Relaxed structures: TiN on InGaAs2(110)

The contact is strained to fit the semiconductor's face, in one or more orientations, and the learned potential PET-MAD chose the terminations. DFT then relaxed each cell, with the semiconductor's middle held.

A periodic cell with two interfaces (As39Ga18In23N56Ti56), relaxed in r2SCAN:
192
Lattice="0 5.9201 0 -12.4624 0 0 -4.1679 -0.0092 43.8207" pbc="T T T"
Ga -12.462 0 1.038
Ga -8.308 0 1.038
Ga -4.154 0 1.038
As -10.385 1.363 1.038
As -6.231 1.363 1.038
As -2.077 1.363 1.038
In -10.385 2.96 3.116
In -6.231 2.96 3.116
In -2.077 2.96 3.116
As -12.462 4.557 3.116
As -8.308 4.557 3.116
As -4.154 4.557 3.116
Ga -12.462 0 5.193
Ga -8.308 0 5.193
Ga -4.154 0 5.193
As -10.385 1.363 5.193
As -6.231 1.363 5.193
As -2.077 1.363 5.193
As -4.155 4.518 7.192
In -10.388 2.912 7.317
In -6.282 2.978 7.256
In -2.029 2.977 7.258
As -12.432 4.574 7.305
As -8.343 4.573 7.304
Ga -4.156 0.03 9.175
As -6.243 1.403 9.333
As -2.071 1.404 9.335
As -10.389 1.264 9.434
Ga -12.532 5.86 9.457
Ga -8.246 5.862 9.455
In -10.389 3.266 11.076
As -4.159 4.638 11.237
In -6.227 2.94 11.538
In -2.094 2.936 11.543
As -12.51 4.62 11.66
As -8.271 4.622 11.658
In -4.165 1.064 12.381
N -10.397 0.571 14.547
N -4.167 0.535 14.602
N -13.509 0.563 14.591
N -7.286 0.563 14.592
N -13.51 3.517 14.598
N -10.397 3.503 14.552
N -7.285 3.517 14.599
N -4.167 3.529 14.63
Ti -11.976 5.003 14.584
Ti -8.821 5.003 14.585
Ti -11.94 2.033 14.685
Ti -8.856 2.034 14.685
Ti -5.798 2.063 14.659
Ti -2.535 2.062 14.66
Ti -5.74 4.974 14.691
Ti -2.594 4.975 14.69
N -11.956 4.998 16.641
N -8.839 4.998 16.641
Ti -10.398 0.532 16.677
Ti -13.502 0.558 16.698
Ti -7.295 0.559 16.698
Ti -4.166 0.58 16.685
N -11.943 2.037 16.653
N -8.853 2.037 16.653
N -5.734 2.038 16.68
N -2.599 2.038 16.681
Ti -13.508 3.515 16.699
Ti -10.398 3.538 16.681
Ti -7.289 3.515 16.701
Ti -4.166 3.502 16.697
N -5.726 4.999 16.662
N -2.607 4.999 16.661
Ti -11.954 2.036 18.75
N -13.509 0.556 18.796
N -10.398 0.559 18.788
N -7.287 0.556 18.796
N -4.166 0.558 18.789
Ti -8.842 2.036 18.75
Ti -5.722 2.037 18.777
Ti -2.612 2.037 18.778
N -13.506 3.519 18.797
N -10.398 3.518 18.789
N -7.289 3.519 18.797
N -4.166 3.516 18.797
Ti -11.947 4.999 18.769
Ti -8.85 4.999 18.768
Ti -5.729 4.998 18.772
Ti -2.605 4.998 18.773
Ti -10.399 0.544 20.88
Ti -13.509 0.555 20.88
Ti -7.288 0.556 20.88
Ti -4.167 0.557 20.879
N -11.955 2.038 20.879
N -8.841 2.038 20.879
N -5.728 2.038 20.879
N -2.605 2.038 20.879
Ti -13.509 3.524 20.88
Ti -10.399 3.522 20.88
Ti -7.288 3.524 20.88
Ti -4.167 3.518 20.879
N -11.953 4.998 20.879
N -8.843 4.998 20.879
N -5.726 4.998 20.879
N -2.607 4.998 20.879
N -13.509 0.556 22.963
N -10.398 0.559 22.97
N -7.287 0.556 22.962
N -4.167 0.558 22.969
Ti -11.955 2.036 23.009
Ti -8.842 2.037 23.008
Ti -5.722 2.036 22.981
Ti -2.612 2.036 22.981
N -13.507 3.518 22.961
N -10.398 3.517 22.97
N -7.289 3.518 22.961
N -4.167 3.516 22.962
Ti -11.948 4.998 22.99
Ti -8.85 4.998 22.991
Ti -5.73 4.998 22.986
Ti -2.605 4.998 22.986
Ti -10.399 0.532 25.08
Ti -13.503 0.558 25.059
Ti -7.295 0.559 25.059
Ti -4.167 0.579 25.071
N -11.943 2.037 25.103
N -8.854 2.037 25.103
N -5.734 2.037 25.077
N -2.6 2.037 25.076
Ti -13.509 3.515 25.057
Ti -10.399 3.536 25.076
Ti -7.289 3.515 25.056
Ti -4.168 3.501 25.06
N -11.957 4.997 25.115
N -8.84 4.998 25.115
N -5.727 4.999 25.094
N -2.608 4.999 25.094
Ti -11.941 2.033 27.072
Ti -8.856 2.033 27.071
Ti -14.999 2.062 27.097
Ti -5.799 2.062 27.097
N -4.167 3.528 27.126
Ti -5.742 4.974 27.065
Ti -2.594 4.974 27.065
N -4.168 0.534 27.153
N -13.51 0.563 27.164
N -10.398 0.57 27.209
N -7.287 0.563 27.164
N -13.512 3.516 27.157
N -10.398 3.502 27.205
N -7.285 3.516 27.156
Ti -11.977 5.002 27.173
Ti -8.822 5.003 27.172
In -4.165 1.057 29.374
As -12.52 4.617 30.086
As -8.272 4.616 30.087
In -14.565 2.933 30.211
In -6.226 2.933 30.211
As -4.164 4.634 30.523
In -10.396 3.264 30.659
As -10.396 1.258 32.297
Ga -12.542 5.86 32.284
Ga -8.25 5.86 32.285
As -14.545 1.401 32.417
As -6.248 1.402 32.417
Ga -4.165 0.024 32.585
In -10.397 2.906 34.409
As -12.444 4.562 34.427
As -8.35 4.561 34.427
In -14.511 2.972 34.496
In -6.283 2.972 34.497
As -4.166 4.524 34.577
As -10.398 1.36 36.532
Ga -12.464 5.902 36.534
Ga -8.332 5.902 36.534
Ga -4.167 0.007 36.586
As -6.257 1.35 36.556
As -14.539 1.35 36.555
In -14.553 2.951 38.628
In -10.399 2.951 38.628
In -6.245 2.951 38.628
As -12.476 4.548 38.628
As -8.322 4.548 38.628
As -4.168 4.548 38.628
As -14.553 1.354 40.705
As -10.399 1.354 40.705
As -6.245 1.354 40.705
Ga -12.476 5.911 40.705
Ga -8.322 5.911 40.705
Ga -4.168 5.911 40.705
In -14.553 2.951 42.782
In -10.399 2.951 42.782
In -6.245 2.951 42.782
As -12.476 4.548 42.782
As -8.322 4.548 42.782
As -4.168 4.548 42.782

A periodic cell with two interfaces (As27Ga14In12N32Ti34), relaxed in r2SCAN:
119
Lattice="4.1541 5.9201 0 -4.1541 5.9201 0 -0.0109 -3.6367 40.9476" pbc="T T T"
Ga 0 0 1.038
Ga 0 5.92 1.038
As -2.077 7.283 1.038
As 2.077 7.283 1.038
In -2.077 2.96 3.116
In 2.077 2.96 3.116
As 0 4.557 3.116
As 0 10.478 3.116
Ga 0 0 5.193
Ga 0 5.92 5.193
As -2.077 7.283 5.193
As 2.077 7.283 5.193
In -2.077 2.95 7.279
In 2.076 2.95 7.279
As -0.001 4.556 7.258
As -0.001 10.475 7.257
Ga -0.001 -0.019 9.338
Ga -0.001 5.9 9.339
As -2.077 7.268 9.347
As 2.076 7.268 9.347
In -2.079 2.931 11.44
In 2.076 2.931 11.44
As -0.001 4.55 11.407
As -0.001 10.471 11.405
Ga -0.001 0.178 13.352
Ga -0.001 6.094 13.355
As -2.077 7.495 13.68
As 2.074 7.495 13.68
N -0.001 -0.77 15.168
N -0.001 5.149 15.171
Ti -2.081 5.198 15.419
Ti 2.079 5.198 15.419
N -2.078 3.699 16.694
N 2.076 3.699 16.694
N -2.08 6.597 16.747
N 2.079 6.597 16.747
Ti -0.001 0.627 16.813
Ti -0.001 3.772 16.768
Ti -0.001 6.554 16.815
Ti -0.001 9.69 16.765
Ti -2.079 2.197 18.108
Ti 2.077 2.197 18.108
N -0.001 -0.775 18.227
N -0.001 2.201 18.191
N -0.001 5.148 18.224
N -0.001 8.117 18.186
Ti -2.075 5.142 18.301
Ti 2.073 5.142 18.301
Ti -0.001 0.709 19.727
N -2.079 3.641 19.736
N 2.077 3.641 19.736
Ti -0.001 3.677 19.699
Ti -0.001 6.623 19.714
N -2.076 6.652 19.732
N 2.075 6.652 19.732
Ti -0.001 9.586 19.702
N -0.001 -0.774 21.223
Ti -2.079 2.187 21.201
N -0.001 2.188 21.217
Ti 2.078 2.187 21.201
Ti -2.071 5.147 21.218
Ti 2.069 5.147 21.218
N -0.001 5.155 21.239
N -0.001 8.101 21.229
Ti -0.001 0.696 22.736
Ti -0.001 3.642 22.718
N -2.077 3.665 22.734
N 2.075 3.665 22.734
N -2.074 6.632 22.742
Ti -0.001 6.63 22.743
N 2.072 6.632 22.742
Ti -0.001 9.615 22.731
N -0.001 -0.781 24.239
N -0.001 2.183 24.218
N -0.001 5.143 24.225
N -0.001 8.12 24.233
Ti -2.072 2.206 24.287
Ti 2.07 2.206 24.287
Ti -2.089 5.139 24.305
Ti 2.088 5.139 24.305
Ti -0.001 0.72 25.626
Ti -0.001 3.717 25.668
Ti -0.001 9.534 25.694
N -2.088 0.711 25.756
N 2.087 0.711 25.756
N -2.076 3.667 25.828
N 2.075 3.667 25.827
Ti -0.001 6.653 25.775
Ti -2.15 2.164 27.177
Ti 2.149 2.164 27.177
Ti -1.937 5.137 27.191
N -0.001 5.124 27.171
Ti 1.936 5.137 27.191
N -0.001 8.102 27.311
As -0.001 0.499 28.197
As -2.036 3.746 29.437
As 2.033 3.745 29.437
Ga -0.002 8.364 29.428
Ga -0.002 2.351 29.773
As -0.005 6.875 31.478
In -2.084 5.286 31.596
In 2.074 5.286 31.596
As -0.005 0.946 31.763
Ga -0.008 8.185 33.637
As -2.088 3.658 33.659
As 2.073 3.658 33.659
Ga -0.008 2.319 33.761
As -0.011 0.921 35.755
In -2.088 5.243 35.755
In 2.066 5.243 35.755
As -0.011 6.841 35.755
Ga -0.011 2.283 37.832
As -2.088 3.646 37.832
As 2.066 3.646 37.832
Ga -0.011 8.203 37.832
As -0.011 0.921 39.909
In -2.088 5.243 39.909
In 2.066 5.243 39.909
As -0.011 6.841 39.909
